Relaxed surfaces of Mg2Mo3O8 (P63mc)

Miller indices refer to the conventional cell with roughly a = 5.8 Å, c = 9.9 Å. A slab's termination, or an adsorbate's site, needn't be the most stable one. Unless it was free, the lattice is the bulk crystal's, which may come from another functional.

A (11-20) slab with O added as an adsorbate (12 Mg, 18 Mo and 49 O atoms), relaxed in r2SCAN+U with the first 20 atoms held:
79
Lattice="9.9105 0 0 0 9.9839 0 0 0 23.2449" pbc="T T F"
O 7.767 9.377 5.899
O 3.13 0.983 6.097
O 5.001 7.923 6.112
O 0.151 1.784 6.539
Mo 3.96 9.372 6.56
Mo 8.758 0.289 7.137
O 0.625 9.516 7.34
O 7.707 1.916 7.432
Mo 6.896 8.52 7.505
O 5.494 0.049 7.605
Mo 1.801 1.297 7.56
Mg 9.276 3.273 7.626
O 7.773 6.833 7.635
O 2.777 3.105 7.698
O 5.47 5.119 7.672
Mg 4.259 6.629 7.668
Mg 4.634 3.428 7.783
O 0.585 4.788 7.789
O 3.049 8.182 7.825
Mg 9.371 6.085 8.684
Mo 6.806 0.841 8.832
O 7.964 4.293 8.879
O 5.637 7.509 8.882
O 8.244 9.284 8.907
O 0.661 2.389 9.005
O 2.988 5.715 9.01
Mo 1.808 9.07 8.992
O 2.944 0.716 9.107
O 5.578 2.467 9.132
Mo 6.655 5.754 9.08
Mo 1.782 4.169 9.157
O 0.655 7.466 9.316
O 7.873 1.693 10.383
Mo 6.82 3.588 10.359
O 0.372 5.038 10.426
O 7.938 6.71 10.351
O 5.695 0.163 10.476
Mg 4.061 1.597 10.498
O 5.34 4.982 10.467
Mo 1.895 6.381 10.506
O 3.012 8.221 10.535
Mg 4.973 8.346 10.484
Mg 9.878 1.58 10.598
O 2.977 3.322 10.628
O 0.712 9.765 10.615
Mg 9.088 8.361 10.668
O 5.613 2.528 11.728
O 7.978 4.136 11.838
Mo 6.812 5.691 11.757
Mo 1.668 4.304 11.875
O 3.019 5.764 12.021
O 0.769 7.5 11.955
O 5.751 7.482 12.006
O 2.902 0.821 12.077
Mo 6.758 0.962 12.058
O 0.639 2.584 12.085
Mg 4.382 4.006 12.12
Mo 2.007 9.091 12.155
O 7.94 9.314 12.165
O 5.593 5.155 13.101
O 2.908 3.425 13.331
Mg 9.158 3.367 13.329
O 0.526 4.868 13.347
O 7.971 6.57 13.267
Mg 4.355 6.708 13.267
O 7.948 1.781 13.401
Mg 9.844 6.637 13.447
Mo 1.95 1.822 13.608
Mo 6.963 8.174 13.608
O 3.179 8.349 13.638
O 0.92 9.929 13.598
O 5.84 0.095 13.774
Mo 9.097 0.424 14.229
O 5.422 7.689 14.619
O 0.283 2.062 14.664
O 3.271 0.911 14.766
Mo 4.364 9.461 14.797
O 8.483 8.808 14.898
O 4.563 9.341 16.458

A (11-20) slab with O added as an adsorbate (12 Mg, 18 Mo and 49 O atoms, net moment 2 μB), relaxed in r2SCAN+U with the first 20 atoms held:
79
Lattice="9.9105 0 0 0 9.9839 0 0 0 23.2449" pbc="T T F"
O 7.767 9.377 5.899
O 3.13 0.983 6.097
O 5.001 7.923 6.112
O 0.151 1.784 6.539
Mo 3.96 9.372 6.56
Mo 8.758 0.289 7.137
O 0.625 9.516 7.34
O 7.707 1.916 7.432
Mo 6.896 8.52 7.505
O 5.494 0.049 7.605
Mo 1.801 1.297 7.56
Mg 9.276 3.273 7.626
O 7.773 6.833 7.635
O 2.777 3.105 7.698
O 5.47 5.119 7.672
Mg 4.259 6.629 7.668
Mg 4.634 3.428 7.783
O 0.585 4.788 7.789
O 3.049 8.182 7.825
Mg 9.371 6.085 8.684
Mo 6.81 0.841 8.832
O 7.962 4.294 8.884
O 5.637 7.506 8.877
O 8.24 9.282 8.912
O 0.656 2.386 9.004
O 2.977 5.708 9.016
Mo 1.793 9.032 9.014
O 2.94 0.697 9.091
O 5.568 2.459 9.137
Mo 6.653 5.751 9.081
Mo 1.775 4.16 9.157
O 0.641 7.439 9.331
O 7.865 1.696 10.385
Mo 6.813 3.584 10.363
O 0.356 5.016 10.427
O 7.921 6.719 10.365
O 5.725 0.14 10.487
Mg 4.041 1.59 10.488
O 5.334 4.986 10.464
Mo 1.886 6.36 10.519
O 3.036 8.177 10.521
Mg 4.987 8.333 10.488
Mg 9.863 1.576 10.591
O 2.969 3.313 10.614
O 0.683 9.764 10.603
Mg 9.084 8.359 10.695
O 5.582 2.532 11.73
Mo 6.799 5.685 11.774
O 7.964 4.13 11.852
Mo 1.638 4.268 11.865
O 2.997 5.724 12.037
O 0.751 7.49 11.951
O 5.742 7.474 12.018
O 2.884 0.82 12.065
Mo 6.718 0.979 12.081
O 0.627 2.562 12.086
Mg 4.359 4.014 12.094
Mo 2.023 9.071 12.114
O 8.03 9.369 12.297
O 5.565 5.148 13.102
O 2.887 3.337 13.285
Mg 9.153 3.352 13.333
O 0.516 4.852 13.348
O 7.947 6.568 13.277
Mg 4.332 6.707 13.268
O 7.919 1.791 13.426
Mg 9.823 6.621 13.44
O 0.923 9.967 13.512
Mo 6.933 8.178 13.632
O 3.131 8.328 13.606
O 5.809 0.043 13.721
Mo 1.972 1.772 13.678
Mo 9.078 0.375 14.125
O 0.326 2.01 14.666
O 5.4 7.661 14.651
O 3.216 1.057 14.803
O 8.451 8.808 14.913
Mo 4.324 9.383 14.852
O 4.361 9.342 16.519

A (11-20) slab (12 Mg, 18 Mo and 48 O atoms, net moment 2 μB), relaxed in r2SCAN+U with the first 20 atoms held:
78
Lattice="9.9105 0 0 0 9.9839 0 0 0 23.2449" pbc="T T F"
O 7.767 9.377 5.899
O 3.13 0.983 6.097
O 5.001 7.923 6.112
O 0.151 1.784 6.539
Mo 3.96 9.372 6.56
Mo 8.758 0.289 7.137
O 0.625 9.516 7.34
O 7.707 1.916 7.432
Mo 6.896 8.52 7.505
O 5.494 0.049 7.605
Mo 1.801 1.297 7.56
Mg 9.276 3.273 7.626
O 7.773 6.833 7.635
O 2.777 3.105 7.698
O 5.47 5.119 7.672
Mg 4.259 6.629 7.668
Mg 4.634 3.428 7.783
O 0.585 4.788 7.789
O 3.049 8.182 7.825
Mg 9.371 6.085 8.684
Mo 6.809 0.846 8.827
O 7.965 4.296 8.885
O 5.637 7.508 8.883
O 8.239 9.29 8.913
O 0.664 2.395 9.001
O 2.988 5.706 9.013
Mo 1.806 9.06 8.999
O 2.935 0.712 9.122
O 5.577 2.468 9.14
Mo 6.653 5.757 9.078
Mo 1.781 4.166 9.154
O 0.668 7.453 9.307
O 7.874 1.701 10.362
Mo 6.822 3.592 10.366
O 0.365 5.022 10.429
O 7.93 6.722 10.359
O 5.725 0.148 10.481
Mg 4.054 1.589 10.517
O 5.341 4.991 10.473
Mo 1.897 6.366 10.516
O 3.031 8.198 10.513
Mg 4.986 8.337 10.495
Mg 9.863 1.598 10.59
O 2.976 3.309 10.621
O 0.669 9.783 10.585
Mg 9.079 8.367 10.68
O 5.605 2.52 11.731
Mo 6.807 5.706 11.779
O 7.971 4.147 11.854
Mo 1.651 4.271 11.861
O 0.747 7.496 11.915
O 3.011 5.719 12.028
O 5.752 7.488 12.03
O 2.886 0.838 12.145
Mo 6.745 0.963 12.069
O 0.631 2.565 12.1
Mg 4.378 4.015 12.099
Mo 1.994 9.097 12.085
O 8.056 9.358 12.281
O 5.573 5.155 13.118
O 2.898 3.333 13.3
Mg 9.146 3.376 13.321
O 7.959 6.593 13.265
Mg 4.349 6.71 13.282
O 7.935 1.812 13.428
O 0.529 4.859 13.351
Mg 9.831 6.63 13.408
O 3.089 8.251 13.499
O 0.957 9.97 13.558
O 5.918 0.115 13.725
Mo 1.941 1.817 13.745
Mo 6.914 8.186 13.686
Mo 9.072 0.366 14.081
Mo 4.235 9.535 14.564
O 0.315 2.027 14.691
O 5.393 7.759 14.689
O 8.452 8.798 14.901
O 3.122 1.119 15.006

A (11-20) slab with O2H added as an adsorbate (1 H, 12 Mg, 18 Mo and 50 O atoms, net moment 1 μB), relaxed in r2SCAN+U with the first 20 atoms held:
81
Lattice="9.9105 0 0 0 9.9839 0 0 0 23.2449" pbc="T T F"
O 7.767 9.377 5.899
O 3.13 0.983 6.097
O 5.001 7.923 6.112
O 0.151 1.784 6.539
Mo 3.96 9.372 6.56
Mo 8.758 0.289 7.137
O 0.625 9.516 7.34
O 7.707 1.916 7.432
Mo 6.896 8.52 7.505
O 5.494 0.049 7.605
Mo 1.801 1.297 7.56
Mg 9.276 3.273 7.626
O 7.773 6.833 7.635
O 2.777 3.105 7.698
O 5.47 5.119 7.672
Mg 4.259 6.629 7.668
Mg 4.634 3.428 7.783
O 0.585 4.788 7.789
O 3.049 8.182 7.825
Mg 9.371 6.085 8.684
Mo 6.858 0.809 8.78
O 7.964 4.266 8.886
O 5.637 7.501 8.862
Mo 1.868 9.23 8.869
O 8.267 9.255 8.87
O 0.699 2.408 8.991
O 3.019 5.717 8.976
O 3.042 0.766 9.121
O 5.624 2.444 9.101
Mo 6.658 5.725 9.081
Mo 1.796 4.202 9.167
O 0.722 7.505 9.21
O 7.979 6.689 10.277
O 7.883 1.662 10.36
Mo 6.814 3.566 10.38
O 0.382 5.089 10.397
Mo 1.914 6.425 10.435
Mg 4.931 8.408 10.382
O 5.724 0.185 10.504
Mg 4.136 1.64 10.526
O 5.333 4.956 10.452
O 2.995 8.296 10.477
Mg 9.201 8.322 10.471
O 0.775 9.815 10.477
Mg 9.872 1.605 10.582
O 3.014 3.355 10.606
O 5.667 2.492 11.739
Mo 6.815 5.759 11.686
O 8.051 9.279 11.714
O 7.981 4.226 11.828
Mo 1.689 4.353 11.796
O 0.769 7.552 11.858
O 5.775 7.637 11.924
O 0.669 2.633 12.042
O 3.034 5.806 11.963
Mo 6.834 0.764 12.071
O 2.88 0.885 12.13
Mg 4.434 3.997 12.141
Mo 1.968 9.143 12.083
O 8.04 1.843 13.137
O 5.591 5.25 13.055
O 7.846 6.798 13.081
Mg 9.203 3.483 13.222
O 0.526 4.996 13.243
Mg 4.418 6.804 13.229
O 2.888 3.401 13.281
Mg 9.708 6.754 13.329
Mo 6.928 8.602 13.296
O 3.129 8.348 13.518
O 0.879 0.029 13.581
O 5.664 0.287 13.63
Mo 1.944 1.849 13.679
Mo 9.032 0.555 14.172
O 5.555 7.894 14.528
O 8.507 8.774 14.503
O 0.234 2.159 14.623
Mo 4.209 9.496 14.705
O 3.08 1.174 14.94
H 5.48 7.74 16.258
O 4.278 9.165 16.54
O 5.052 8.085 17.082

A (11-20) slab with O2H added as an adsorbate (1 H, 12 Mg, 18 Mo and 50 O atoms, net moment 1 μB), relaxed in r2SCAN+U with the first 20 atoms held:
81
Lattice="9.9105 0 0 0 9.9839 0 0 0 23.2449" pbc="T T F"
O 7.767 9.377 5.899
O 3.13 0.983 6.097
O 5.001 7.923 6.112
O 0.151 1.784 6.539
Mo 3.96 9.372 6.56
Mo 8.758 0.289 7.137
O 0.625 9.516 7.34
O 7.707 1.916 7.432
Mo 6.896 8.52 7.505
O 5.494 0.049 7.605
Mo 1.801 1.297 7.56
Mg 9.276 3.273 7.626
O 7.773 6.833 7.635
O 2.777 3.105 7.698
O 5.47 5.119 7.672
Mg 4.259 6.629 7.668
Mg 4.634 3.428 7.783
O 0.585 4.788 7.789
O 3.049 8.182 7.825
Mg 9.371 6.085 8.684
Mo 6.806 0.84 8.822
O 7.961 4.293 8.88
O 5.636 7.506 8.884
O 8.24 9.289 8.914
O 0.662 2.392 8.997
O 2.994 5.707 9.011
Mo 1.807 9.059 9.003
O 2.929 0.708 9.121
O 5.573 2.46 9.132
Mo 6.652 5.754 9.083
Mo 1.783 4.171 9.158
O 0.659 7.461 9.317
O 7.868 1.689 10.381
Mo 6.818 3.588 10.36
O 0.369 5.028 10.427
O 7.936 6.715 10.358
O 5.717 0.136 10.47
Mg 4.052 1.593 10.502
O 5.339 4.982 10.473
Mo 1.9 6.363 10.509
O 3.017 8.204 10.524
Mg 4.971 8.326 10.494
Mg 9.863 1.598 10.585
O 2.98 3.311 10.624
O 0.669 9.779 10.607
Mg 9.083 8.365 10.674
O 5.607 2.522 11.721
O 7.983 4.141 11.831
Mo 6.808 5.686 11.762
Mo 1.673 4.277 11.873
O 0.763 7.493 11.934
Mo 6.739 0.956 12.049
O 3.019 5.742 12.025
O 5.75 7.464 12.019
O 2.902 0.82 12.099
O 0.63 2.572 12.079
Mg 4.378 3.985 12.144
Mo 1.984 9.109 12.112
O 7.994 9.337 12.278
O 5.602 5.133 13.11
O 2.899 3.42 13.332
Mg 9.151 3.358 13.325
O 0.529 4.843 13.35
O 7.958 6.58 13.298
Mg 4.361 6.672 13.278
O 7.902 1.82 13.378
Mg 9.835 6.596 13.386
O 3.199 8.312 13.53
O 0.945 9.886 13.631
O 5.753 0.056 13.692
Mo 1.926 1.813 13.651
Mo 6.922 8.159 13.653
Mo 9.056 0.393 14.107
O 0.227 2.03 14.641
O 5.397 7.668 14.674
Mo 4.277 9.44 14.693
O 3.293 0.992 14.832
O 8.361 8.909 14.961
O 4.008 9.157 16.548
O 4.882 8.26 17.256
H 4.777 8.63 18.145

A (11-20) slab with O2H added as an adsorbate (1 H, 12 Mg, 18 Mo and 50 O atoms, net moment 1 μB), relaxed in r2SCAN+U with the first 20 atoms held:
81
Lattice="9.9105 0 0 0 9.9839 0 0 0 23.2449" pbc="T T F"
O 7.767 9.377 5.899
O 3.13 0.983 6.097
O 5.001 7.923 6.112
O 0.151 1.784 6.539
Mo 3.96 9.372 6.56
Mo 8.758 0.289 7.137
O 0.625 9.516 7.34
O 7.707 1.916 7.432
Mo 6.896 8.52 7.505
O 5.494 0.049 7.605
Mo 1.801 1.297 7.56
Mg 9.276 3.273 7.626
O 7.773 6.833 7.635
O 2.777 3.105 7.698
O 5.47 5.119 7.672
Mg 4.259 6.629 7.668
Mg 4.634 3.428 7.783
O 0.585 4.788 7.789
O 3.049 8.182 7.825
Mg 9.371 6.085 8.684
Mo 6.858 0.81 8.779
O 7.964 4.274 8.891
O 5.635 7.501 8.87
Mo 1.868 9.229 8.867
O 8.266 9.258 8.875
O 0.7 2.406 8.996
O 3.021 5.712 8.968
O 3.045 0.763 9.113
O 5.626 2.45 9.103
Mo 6.655 5.73 9.087
Mo 1.796 4.198 9.164
O 0.721 7.501 9.205
O 7.881 1.676 10.349
O 7.975 6.698 10.289
Mo 6.817 3.573 10.386
O 0.388 5.083 10.401
Mo 1.914 6.422 10.423
Mg 4.929 8.402 10.397
O 5.745 0.17 10.474
Mg 4.142 1.636 10.512
O 5.337 4.965 10.47
O 2.99 8.294 10.469
Mg 9.192 8.332 10.478
O 0.773 9.804 10.477
Mg 9.863 1.591 10.58
O 3.021 3.351 10.607
O 5.658 2.495 11.734
Mo 6.824 5.768 11.701
O 7.991 4.235 11.832
Mo 1.718 4.355 11.796
O 0.761 7.532 11.838
O 8.112 9.315 11.773
O 0.69 2.617 12.036
O 3.045 5.814 11.951
O 5.761 7.629 11.952
O 2.875 0.847 12.069
Mo 6.81 0.768 12.07
Mo 1.96 9.119 12.084
Mg 4.445 3.994 12.163
O 8.025 1.847 13.121
O 5.602 5.249 13.079
O 7.837 6.825 13.11
Mg 9.205 3.453 13.218
Mg 4.415 6.777 13.212
O 2.905 3.446 13.313
O 0.539 4.953 13.251
Mg 9.696 6.678 13.251
Mo 6.899 8.66 13.293
O 5.564 0.145 13.475
O 3.132 8.305 13.483
Mo 1.949 1.84 13.557
O 0.866 9.876 13.657
Mo 9.065 0.557 14.126
O 0.222 2.132 14.606
O 8.293 8.888 14.636
O 5.46 7.95 14.656
O 3.256 0.84 14.823
Mo 4.103 9.251 14.896
O 3.359 8.542 16.536
O 4.439 9.34 17.14
H 3.939 0.109 17.498

A (11-20) slab with O2H added as an adsorbate (1 H, 12 Mg, 18 Mo and 50 O atoms, net moment 5 μB), relaxed in r2SCAN+U with the first 20 atoms held:
81
Lattice="9.9105 0 0 0 9.9839 0 0 0 23.2449" pbc="T T F"
O 7.767 9.377 5.899
O 3.13 0.983 6.097
O 5.001 7.923 6.112
O 0.151 1.784 6.539
Mo 3.96 9.372 6.56
Mo 8.758 0.289 7.137
O 0.625 9.516 7.34
O 7.707 1.916 7.432
Mo 6.896 8.52 7.505
O 5.494 0.049 7.605
Mo 1.801 1.297 7.56
Mg 9.276 3.273 7.626
O 7.773 6.833 7.635
O 2.777 3.105 7.698
O 5.47 5.119 7.672
Mg 4.259 6.629 7.668
Mg 4.634 3.428 7.783
O 0.585 4.788 7.789
O 3.049 8.182 7.825
Mg 9.371 6.085 8.684
Mo 6.811 0.856 8.832
O 7.961 4.283 8.905
O 5.635 7.506 8.883
O 8.243 9.292 8.914
O 0.657 2.391 9.002
O 2.988 5.704 9.006
Mo 1.795 9.068 8.985
O 2.955 0.72 9.093
O 5.592 2.474 9.114
Mo 6.655 5.744 9.083
Mo 1.777 4.166 9.154
O 0.657 7.443 9.3
O 7.843 1.671 10.414
Mo 6.799 3.578 10.403
O 0.361 5.024 10.424
O 7.918 6.723 10.38
O 5.691 0.159 10.473
Mg 4.07 1.599 10.496
O 5.337 5.002 10.484
Mo 1.891 6.368 10.499
O 3.005 8.212 10.508
Mg 4.96 8.339 10.479
Mg 9.853 1.57 10.581
O 2.975 3.309 10.604
O 0.703 9.769 10.582
Mg 9.105 8.367 10.663
O 5.572 2.529 11.701
Mo 1.663 4.271 11.836
Mo 6.797 5.705 11.801
O 7.974 4.168 11.876
O 0.747 7.484 11.905
O 3.008 5.725 12.014
O 5.748 7.511 12.033
O 2.851 0.833 12.127
Mo 6.687 0.865 12.109
O 0.655 2.542 12.08
Mg 4.384 4.014 12.102
Mo 2.006 9.065 12.135
O 8.232 9.346 12.32
O 5.555 5.164 13.131
O 7.975 1.778 13.291
O 2.906 3.343 13.283
Mg 9.172 3.358 13.284
O 0.526 4.839 13.33
Mg 9.72 6.555 13.27
Mg 4.355 6.703 13.31
O 7.851 6.653 13.306
O 3.142 8.253 13.483
O 5.583 9.969 13.46
Mo 6.828 8.343 13.597
Mo 1.995 1.795 13.692
O 1.028 9.863 13.706
Mo 9.123 0.368 13.999
O 0.378 2.022 14.645
O 5.314 7.763 14.798
O 3.262 1.068 14.883
O 8.151 9.032 14.902
Mo 4.069 9.264 14.99
O 3.147 8.737 16.578
O 4.141 9.597 17.24
H 3.61 0.413 17.406

A (11-20) slab with O2H added as an adsorbate (1 H, 12 Mg, 18 Mo and 50 O atoms, net moment 1 μB), relaxed in r2SCAN+U with the first 20 atoms held:
81
Lattice="9.9105 0 0 0 9.9839 0 0 0 23.2449" pbc="T T F"
O 7.767 9.377 5.899
O 3.13 0.983 6.097
O 5.001 7.923 6.112
O 0.151 1.784 6.539
Mo 3.96 9.372 6.56
Mo 8.758 0.289 7.137
O 0.625 9.516 7.34
O 7.707 1.916 7.432
Mo 6.896 8.52 7.505
O 5.494 0.049 7.605
Mo 1.801 1.297 7.56
Mg 9.276 3.273 7.626
O 7.773 6.833 7.635
O 2.777 3.105 7.698
O 5.47 5.119 7.672
Mg 4.259 6.629 7.668
Mg 4.634 3.428 7.783
O 0.585 4.788 7.789
O 3.049 8.182 7.825
Mg 9.371 6.085 8.684
Mo 6.812 0.837 8.819
O 7.96 4.293 8.877
O 5.636 7.505 8.885
O 8.243 9.287 8.914
O 0.663 2.393 8.998
O 2.993 5.71 9.014
Mo 1.807 9.065 9
O 2.936 0.708 9.117
O 5.572 2.455 9.131
Mo 6.652 5.753 9.084
Mo 1.783 4.173 9.159
O 0.658 7.462 9.322
O 7.87 1.689 10.374
Mo 6.815 3.584 10.356
O 0.367 5.032 10.427
O 7.937 6.714 10.358
O 5.734 0.13 10.471
Mg 4.057 1.6 10.493
O 5.338 4.978 10.469
Mo 1.9 6.368 10.513
O 3.014 8.21 10.524
Mg 4.97 8.325 10.497
Mg 9.867 1.594 10.587
O 2.974 3.31 10.626
O 0.681 9.777 10.605
Mg 9.092 8.364 10.682
O 5.598 2.518 11.718
O 7.977 4.129 11.831
Mo 6.809 5.682 11.754
Mo 1.667 4.285 11.878
Mo 6.739 0.959 12.046
O 3.02 5.743 12.026
O 0.775 7.503 11.955
O 5.746 7.458 12.019
O 2.916 0.807 12.093
O 0.633 2.57 12.081
Mg 4.373 3.987 12.145
Mo 1.999 9.111 12.119
O 8.023 9.342 12.291
O 5.605 5.129 13.107
Mg 9.144 3.345 13.328
O 2.892 3.43 13.336
O 0.512 4.849 13.341
O 7.967 6.584 13.278
Mg 4.371 6.671 13.285
O 7.894 1.785 13.394
Mg 9.846 6.617 13.426
O 3.212 8.302 13.542
Mo 1.932 1.816 13.646
Mo 6.94 8.16 13.634
O 0.952 9.868 13.642
O 5.76 0.025 13.655
Mo 9.084 0.384 14.131
O 0.252 2.038 14.642
O 5.426 7.635 14.707
Mo 4.271 9.461 14.695
O 3.323 1.018 14.842
O 8.355 8.884 14.968
H 5.434 7.72 16.411
O 4.137 9.049 16.515
O 5.059 8.211 17.189

A (11-20) slab with O2H added as an adsorbate (1 H, 12 Mg, 18 Mo and 50 O atoms, net moment 1 μB), relaxed in r2SCAN+U with the first 20 atoms held:
81
Lattice="9.9105 0 0 0 9.9839 0 0 0 23.2449" pbc="T T F"
O 7.767 9.377 5.899
O 3.13 0.983 6.097
O 5.001 7.923 6.112
O 0.151 1.784 6.539
Mo 3.96 9.372 6.56
Mo 8.758 0.289 7.137
O 0.625 9.516 7.34
O 7.707 1.916 7.432
Mo 6.896 8.52 7.505
O 5.494 0.049 7.605
Mo 1.801 1.297 7.56
Mg 9.276 3.273 7.626
O 7.773 6.833 7.635
O 2.777 3.105 7.698
O 5.47 5.119 7.672
Mg 4.259 6.629 7.668
Mg 4.634 3.428 7.783
O 0.585 4.788 7.789
O 3.049 8.182 7.825
Mg 9.371 6.085 8.684
Mo 6.812 0.838 8.827
O 7.964 4.299 8.876
O 5.636 7.508 8.884
O 8.244 9.28 8.909
O 0.667 2.391 8.999
O 2.985 5.717 9.019
Mo 1.807 9.071 8.987
O 2.948 0.714 9.111
O 5.576 2.46 9.133
Mo 6.652 5.755 9.081
Mo 1.782 4.172 9.155
O 0.66 7.461 9.316
O 7.883 1.701 10.364
Mo 6.819 3.584 10.355
O 0.364 5.031 10.426
O 7.93 6.719 10.359
O 5.725 0.143 10.481
Mg 4.048 1.593 10.511
O 5.336 4.979 10.46
Mo 1.893 6.377 10.522
O 3.016 8.217 10.52
Mg 4.973 8.335 10.494
Mg 9.881 1.587 10.592
O 2.975 3.318 10.617
O 0.706 9.771 10.6
Mg 9.104 8.36 10.68
O 5.603 2.529 11.722
O 7.977 4.136 11.834
Mo 6.805 5.681 11.753
Mo 1.649 4.278 11.866
O 0.75 7.504 11.949
O 3.009 5.732 12.035
O 5.737 7.466 12.022
O 2.901 0.84 12.126
Mo 6.747 0.974 12.054
O 0.636 2.572 12.09
Mg 4.369 4.008 12.1
Mo 2.017 9.098 12.133
O 8.021 9.36 12.278
O 5.588 5.136 13.1
O 2.892 3.354 13.289
Mg 9.157 3.364 13.327
O 7.961 6.575 13.259
Mg 4.363 6.689 13.297
O 7.931 1.806 13.415
O 0.522 4.861 13.351
Mg 9.839 6.631 13.441
Mo 6.944 8.164 13.612
O 3.159 8.29 13.556
O 0.968 9.965 13.587
O 5.819 0.034 13.652
Mo 1.965 1.802 13.731
Mo 9.076 0.382 14.119
O 0.3 2.021 14.676
O 5.451 7.65 14.712
Mo 4.3 9.432 14.731
O 3.187 1.119 14.894
O 8.476 8.822 14.899
H 5.386 7.742 16.511
O 4.34 9.312 16.596
O 5.002 8.23 17.273

A (11-20) slab (12 Mg, 18 Mo and 48 O atoms, net moment 2 μB), relaxed in r2SCAN+U with the first 20 atoms held:
78
Lattice="9.9105 0 0 0 9.9839 0 0 0 23.2449" pbc="T T F"
O 7.767 9.377 5.899
O 3.13 0.983 6.097
O 5.001 7.923 6.112
O 0.151 1.784 6.539
Mo 3.96 9.372 6.56
Mo 8.758 0.289 7.137
O 0.625 9.516 7.34
O 7.707 1.916 7.432
Mo 6.896 8.52 7.505
O 5.494 0.049 7.605
Mo 1.801 1.297 7.56
Mg 9.276 3.273 7.626
O 7.773 6.833 7.635
O 2.777 3.105 7.698
O 5.47 5.119 7.672
Mg 4.259 6.629 7.668
Mg 4.634 3.428 7.783
O 0.585 4.788 7.789
O 3.049 8.182 7.825
Mg 9.371 6.085 8.684
Mo 6.814 0.838 8.822
O 7.965 4.296 8.876
O 5.637 7.505 8.883
O 8.243 9.287 8.911
O 0.66 2.394 9.004
O 2.982 5.711 9.016
Mo 1.809 9.06 9.008
O 2.933 0.712 9.124
O 5.564 2.455 9.137
Mo 6.652 5.751 9.079
Mo 1.781 4.163 9.155
O 0.658 7.462 9.319
Mo 6.813 3.58 10.344
O 7.88 1.701 10.351
O 0.368 5.03 10.436
O 7.93 6.715 10.354
O 5.737 0.146 10.481
Mg 4.041 1.605 10.516
O 5.329 4.974 10.451
Mo 1.898 6.374 10.523
O 3.046 8.19 10.51
Mg 4.999 8.336 10.495
Mg 9.874 1.616 10.609
O 2.957 3.323 10.643
O 0.676 9.797 10.595
Mg 9.103 8.36 10.672
O 5.601 2.518 11.735
Mo 6.809 5.683 11.746
O 7.961 4.124 11.835
Mo 1.63 4.319 11.912
O 0.764 7.51 11.94
O 3.014 5.743 12.041
O 5.782 7.506 12.034
O 2.906 0.842 12.144
Mo 6.751 0.968 12.056
O 0.644 2.591 12.123
Mg 4.359 4.017 12.091
Mo 2.024 9.092 12.08
O 8.068 9.361 12.269
O 5.571 5.155 13.094
O 7.946 6.522 13.207
O 2.884 3.362 13.329
Mg 9.146 3.389 13.328
Mg 4.388 6.722 13.287
O 7.995 1.762 13.391
O 0.489 4.935 13.365
Mg 9.806 6.775 13.536
O 3.157 8.274 13.49
O 1.027 9.95 13.574
O 5.995 0.122 13.74
Mo 6.99 8.139 13.661
Mo 1.957 1.816 13.754
Mo 9.11 0.286 14.014
Mo 4.289 9.562 14.533
O 8.821 8.489 14.615
O 0.309 1.97 14.681
O 5.488 7.783 14.7
O 3.199 1.15 14.989
